Relaxed crystal structures

Ba3Mn2O5 (I213), relaxed in r2SCAN+U:
{"group": "I2_13", "cell": {"a": 9.417}, "sites": [["Mn", "8a", 0.1521, 0.1521, 0.1521], ["O", "8a", 0.0297, 0.0297, 0.0297], ["O", "12b", 0.2684, 0, 0.25], ["Ba", "12b", 0.8721, 0, 0.25]]}

KMnO4 (I41/a), relaxed in r2SCAN:
{"group": "I4_1/a", "origin": 2, "cell": {"a": 5.378, "c": 13.103}, "sites": [["Mn", "4a", 0, 0.25, 0.125], ["K", "4b", 0, 0.25, 0.625], ["O", "16f", 0.0799, 0.0204, 0.1948]]}

LaMnO4 (I41/amd), relaxed in r2SCAN+U:
{"group": "I4_1/amd", "origin": 2, "cell": {"a": 7.431, "c": 6.486}, "sites": [["La", "4a", 0, 0.75, 0.125], ["Mn", "4b", 0, 0.25, 0.375], ["O", "16h", 0, 0.4252, 0.2089]]}

CsMnO2 (I41/amd), relaxed in r2SCAN+U:
{"group": "I4_1/amd", "origin": 2, "cell": {"a": 6.112, "c": 8.564}, "sites": [["Mn", "4a", 0, 0.75, 0.125], ["Cs", "4b", 0, 0.25, 0.375], ["O", "8c", 0, 0, 0]]}
